Relaxed structures from a DFT study of an ordered monolayer of the thiol C4H10S (R-SH → RS* + ½ H2, R = butyl) on bare Rh(111)

They can include metastable forms, forms that only their symmetry keeps from distorting, and reference structures, such as a clean host or a free molecule. Many lattices were held, and may come from another functional. Learned potentials proposed many of the starting structures, and made any amorphous part.

A slab (4 C, 9 H, 12 Rh and 1 S atoms), relaxed in rev-vdW-DF2 with the first 6 atoms held:
26
Lattice="0 4.6394 0 -4.0178 -2.3197 0 0 0 30" pbc="T T F"
Rh -1.339 -0.773 1
Rh -2.679 1.546 1
Rh 0 1.546 1
Rh -2.679 -1.547 3.187
Rh -1.339 0.773 3.187
Rh 0 3.093 3.187
Rh -1.332 2.318 5.341
Rh -4.015 -2.317 5.381
Rh -2.672 -0.005 5.378
Rh -2.678 1.542 7.506
Rh -4.014 -0.78 7.609
Rh -1.34 -0.772 7.604
S -0.931 2.554 9.434
H -3.692 2.008 10.531
H -2.808 0.452 10.575
C -3.791 0.927 10.725
C -0.367 2.95 12.096
H -0.499 1.856 12.209
H -1.383 3.385 12.157
H -3.399 2.253 13.137
H -2.519 0.724 13.193
C -3.534 1.161 13.252
C -0.136 3.173 14.615
H -1.138 3.626 14.705
H -0.252 2.085 14.761
H -3.536 1.239 15.441

A slab (4 C, 9 H, 12 Rh and 1 S atoms), relaxed in rev-vdW-DF2 with the first 6 atoms held:
26
Lattice="0 4.6394 0 -4.0178 -2.3197 0 0 0 30" pbc="T T F"
Rh -1.339 -0.773 1
Rh -2.679 1.546 1
Rh 0 1.546 1
Rh -2.679 -1.547 3.187
Rh -1.339 0.773 3.187
Rh 0 3.093 3.187
Rh -2.665 0.007 5.371
Rh -4.004 2.322 5.352
Rh -1.324 2.321 5.37
Rh -1.331 3.867 7.507
Rh -2.687 1.54 7.603
Rh -0.008 1.538 7.602
S -3.058 2.871 9.433
H -1.196 0.332 10.547
H -0.303 3.421 10.535
C -0.213 4.504 10.717
C -3.66 2.503 12.092
H -3.528 -1.041 12.19
H -2.647 2.066 12.179
H -0.645 3.22 13.148
H -1.528 0.108 13.155
C -0.515 4.314 13.243
C -3.938 2.331 14.611
H -3.822 -1.218 14.734
H -2.94 1.877 14.732
H -0.557 4.287 15.432

A slab (4 C, 9 H, 12 Rh and 1 S atoms), relaxed in rev-vdW-DF2 with the first 6 atoms held:
26
Lattice="0 4.6394 0 -4.0178 -2.3197 0 0 0 30" pbc="T T F"
Rh -1.339 -0.773 1
Rh -2.679 1.546 1
Rh 0 1.546 1
Rh -2.679 -1.547 3.187
Rh -1.339 0.773 3.187
Rh 0 3.093 3.187
Rh -2.678 0 5.339
Rh -4.013 -2.314 5.383
Rh -1.341 2.315 5.38
Rh -1.333 3.858 7.505
Rh -2.673 1.543 7.604
Rh -0.006 1.539 7.615
S -3.03 0.208 9.42
H -0.932 3.754 10.318
C -0.017 3.331 10.758
H -3.399 1.845 11.104
H -1.066 1.613 11.557
C -0.309 2.35 11.886
H -3.414 -0.551 12.114
H -1.705 3.615 12.955
C -0.771 3.062 13.161
H -0.023 3.829 13.434
H -1.729 1.333 14.093
C -0.982 2.107 14.335
H -0.043 1.59 14.595
H -1.329 2.641 15.234

A slab (8 C, 18 H, 28 Rh and 2 S atoms), relaxed in rev-vdW-DF2 with the first 14 atoms held:
56
Lattice="-6.6964 -6.9591 0 4.0178 -2.3197 0 0 0 30" pbc="T T F"
Rh -2.678 -7.732 1
Rh -4.018 -5.413 1
Rh -1.339 -5.413 1
Rh -2.679 -3.093 1
Rh 0 -3.093 1
Rh 2.679 -3.093 1
Rh 1.339 -0.773 1
Rh -5.357 -6.186 3.187
Rh -2.678 -6.186 3.187
Rh 0 -6.186 3.187
Rh -1.339 -3.866 3.187
Rh 1.339 -3.866 3.187
Rh 0 -1.546 3.187
Rh 2.679 -1.546 3.187
Rh -1.345 -2.332 5.348
Rh -4.007 -6.963 5.371
Rh -1.339 -6.962 5.351
Rh -2.683 -4.644 5.382
Rh 0.001 -4.644 5.376
Rh 1.334 -2.324 5.359
Rh 4.016 -2.321 5.354
Rh -1.346 -5.407 7.502
Rh 2.658 -3.059 7.525
Rh 1.351 -0.801 7.495
Rh -2.682 -7.747 7.619
Rh -4.019 -5.406 7.618
Rh -2.684 -3.092 7.617
Rh -0.002 -3.068 7.61
S -1.344 -2.71 9.436
S -1.339 -7.689 9.48
H 1.435 -0.858 9.822
H -1.133 -5.065 10.031
C -5.243 -6.923 10.483
C -1.196 -4.132 10.617
H -4.241 -6.881 10.946
H 3.387 -2.452 11.003
H -3.283 -4.408 11.073
H -0.222 -3.983 11.116
C -6.355 -6.985 11.52
C -2.345 -4.177 11.613
H 0.591 -2.131 11.926
H -2.376 -8.353 12.086
H -2.486 -3.185 12.083
H -1.884 -6.197 12.2
C 0.545 -1.186 12.498
C -2.08 -5.229 12.695
H 1.528 -1.08 12.991
H 2.468 -3.672 13.084
H -4.17 -5.637 13.187
H -1.149 -4.968 13.232
C -0.556 -1.263 13.555
C -3.226 -5.376 13.695
H -3.398 -4.435 14.245
H 3.452 -2.673 14.178
H -0.418 -2.127 14.224
H -3.012 -6.162 14.436

A slab (8 C, 18 H, 28 Rh and 2 S atoms), relaxed in rev-vdW-DF2 with the first 14 atoms held:
56
Lattice="-6.6964 -6.9591 0 4.0178 -2.3197 0 0 0 30" pbc="T T F"
Rh -2.678 -7.732 1
Rh -4.018 -5.413 1
Rh -1.339 -5.413 1
Rh -2.679 -3.093 1
Rh 0 -3.093 1
Rh 2.679 -3.093 1
Rh 1.339 -0.773 1
Rh -5.357 -6.186 3.187
Rh -2.678 -6.186 3.187
Rh 0 -6.186 3.187
Rh -1.339 -3.866 3.187
Rh 1.339 -3.866 3.187
Rh 0 -1.546 3.187
Rh 2.679 -1.546 3.187
Rh -1.339 -6.967 5.338
Rh -0.006 -4.637 5.348
Rh -6.691 -6.959 5.402
Rh -4.019 -6.966 5.38
Rh -2.675 -4.644 5.354
Rh -1.341 -2.304 5.358
Rh 1.345 -2.31 5.354
Rh -4.005 -5.408 7.521
Rh -2.674 -3.085 7.506
Rh -0.042 -3.108 7.495
Rh -2.661 -7.732 7.592
Rh -1.325 -5.39 7.589
Rh 2.646 -3.112 7.63
Rh 1.321 -0.805 7.633
S -1.587 -6.757 9.382
S 1.987 -1.965 9.529
H 0.453 -3.819 9.992
H -0.35 -2.223 10.126
C 0.552 -2.794 10.398
H -3.626 -6.31 10.627
H -2.541 -4.883 10.569
C -2.587 -5.967 10.757
H -5.77 -6.147 11.687
C 0.755 -2.826 11.908
H 2.838 -3.353 11.962
H -2.28 -2.418 11.958
C -2.011 -6.361 12.111
H -0.93 -6.118 12.145
H 0.913 -1.797 12.287
H -3.313 -8.051 12.394
C 1.888 -3.724 12.379
H -0.189 -3.18 12.359
C -2.231 -7.834 12.459
H -2.491 -5.726 12.883
C -1.705 -8.202 13.845
H -4.646 -5.663 13.934
C 1.97 -3.792 13.903
H -5.865 -6.952 14.064
H -1.218 -2.109 14.246
H 1.038 -4.198 14.33
H 2.121 -2.788 14.334
H -2.225 -7.629 14.631

A slab (8 C, 18 H, 28 Rh and 2 S atoms), relaxed in rev-vdW-DF2 with the first 14 atoms held:
56
Lattice="-1.3393 6.9591 0 -5.3571 -4.6394 0 0 0 30" pbc="T T F"
Rh -5.357 -3.093 1
Rh -4.018 -0.773 1
Rh -1.339 -0.773 1
Rh -5.357 1.546 1
Rh -2.679 1.546 1
Rh -4.018 3.866 1
Rh -1.339 3.866 1
Rh -5.357 -1.546 3.187
Rh -2.679 -1.546 3.187
Rh -4.018 0.773 3.187
Rh -1.339 0.773 3.187
Rh -5.357 3.093 3.187
Rh -2.679 3.093 3.187
Rh -1.339 5.413 3.187
Rh -4.014 2.322 5.33
Rh -5.35 -4.629 5.378
Rh -4.006 -2.326 5.36
Rh -5.358 0.007 5.36
Rh -2.673 0.001 5.36
Rh -1.338 2.32 5.374
Rh -2.661 4.633 5.39
Rh -3.991 -0.774 7.481
Rh -1.342 -0.781 7.535
Rh -5.38 -3.091 7.622
Rh -5.399 1.546 7.566
Rh -2.678 1.506 7.578
Rh -4.009 3.91 7.585
Rh -1.324 3.889 7.633
S -4.121 2.351 9.209
S -0.599 2.735 9.51
H -4.254 -0.225 10.063
H -3.647 -1.872 10.286
C -4.514 -1.217 10.468
C -4.704 2.457 10.97
H -5.593 3.109 10.95
H -5.035 1.441 11.234
H -3.265 3.962 11.543
H -2.702 2.308 11.751
C -4.884 -1.148 11.948
C -3.588 2.958 11.874
H -5.758 -0.482 12.084
H -5.218 -2.147 12.293
H -3.4 0.334 12.481
H -2.848 -1.319 12.661
C -3.722 -0.665 12.821
C -4.014 2.989 13.345
H -4.891 3.647 13.46
H -4.352 1.985 13.648
H -2.54 4.461 14.006
H -2.021 2.772 14.199
C -4.078 -0.625 14.307
C -2.888 3.448 14.271
H -4.951 0.023 14.493
H -4.336 -1.628 14.684
H -3.242 -0.245 14.915
H -3.213 3.469 15.323

A slab (4 C, 9 H, 16 Rh and 1 S atoms), relaxed in rev-vdW-DF2 with the first 8 atoms held:
30
Lattice="2.6785 4.6394 0 -5.3571 0 0 0 0 30" pbc="T T F"
Rh -2.679 1.546 1
Rh 0 1.546 1
Rh -1.339 3.866 1
Rh 1.339 3.866 1
Rh -4.018 0.773 3.187
Rh -1.339 0.773 3.187
Rh -2.679 3.093 3.187
Rh 0 3.093 3.187
Rh -2.676 0.001 5.359
Rh -0.002 0 5.357
Rh -4.019 2.316 5.362
Rh -1.339 2.323 5.393
Rh -1.339 3.848 7.501
Rh 1.34 3.888 7.526
Rh -2.669 1.546 7.634
Rh -0.011 1.542 7.628
S -4.026 1.741 9.465
H -1.046 4 9.985
H 1.913 4.46 10.472
C -4.021 0.254 10.572
C -0.012 0.057 11.247
H -3.221 0.462 11.305
H -0.335 0.998 11.731
H -2.272 2.651 11.793
H 0.615 3.048 12.176
C -2.635 3.573 12.287
C 1.365 3.314 12.938
H -1.887 3.826 13.06
H 1.001 4.211 13.468
H 1.413 2.49 13.668

A slab (4 C, 9 H, 16 Rh and 1 S atoms), relaxed in rev-vdW-DF2 with the first 8 atoms held:
30
Lattice="-2.6785 -4.6394 0 4.0178 -2.3197 0 0 0 30" pbc="T T F"
Rh 1.339 -5.413 1
Rh 0 -3.093 1
Rh 2.679 -3.093 1
Rh 1.339 -0.773 1
Rh -1.339 -3.866 3.187
Rh 1.339 -3.866 3.187
Rh 0 -1.547 3.187
Rh 2.679 -1.547 3.187
Rh 1.339 -6.957 5.358
Rh 0 -4.637 5.363
Rh -1.33 -2.314 5.354
Rh 1.343 -2.324 5.372
Rh -1.306 -5.408 7.501
Rh 1.313 -5.415 7.522
Rh -0.008 -3.106 7.602
Rh 2.691 -3.085 7.603
S -0.815 -2.013 9.45
H 1.42 -1.056 9.806
C 0.564 -1.313 10.47
H 1.174 -6.252 10.587
H 0.893 -2.15 11.113
C 0.125 -0.105 11.281
H -0.531 -4.063 11.585
H 3.248 -2.672 11.881
C -1.428 -4.265 12.2
H 1.921 -4.519 12.314
H -1.148 -5.081 12.893
C 2.21 -5.336 12.995
H -0.969 -2.662 13.617
H 1.355 -5.533 13.662

A slab (4 C, 9 H, 16 Rh and 1 S atoms), relaxed in rev-vdW-DF2 with the first 8 atoms held:
30
Lattice="2.6785 4.6394 0 -5.3571 0 0 0 0 30" pbc="T T F"
Rh -2.679 1.546 1
Rh 0 1.546 1
Rh -1.339 3.866 1
Rh 1.339 3.866 1
Rh -4.018 0.773 3.187
Rh -1.339 0.773 3.187
Rh -2.679 3.093 3.187
Rh 0 3.093 3.187
Rh -2.68 0.003 5.354
Rh 0 0.002 5.396
Rh -1.344 2.32 5.353
Rh 1.333 2.324 5.368
Rh -2.656 1.533 7.514
Rh -1.353 3.874 7.51
Rh 0.005 1.535 7.634
Rh 1.356 3.865 7.632
S 0.501 2.809 9.478
H -2.904 1.368 9.883
C -3.542 2.019 10.518
H -2.136 3.642 10.503
H -4.094 1.366 11.218
C -2.713 3.063 11.25
H -1.13 1.68 11.744
H 1.979 3.781 11.767
H -0.275 4.006 12.226
C -1.763 2.422 12.266
H -2.351 1.86 13.014
C -0.882 3.457 12.963
H -1.494 4.194 13.511
H -0.195 2.988 13.687
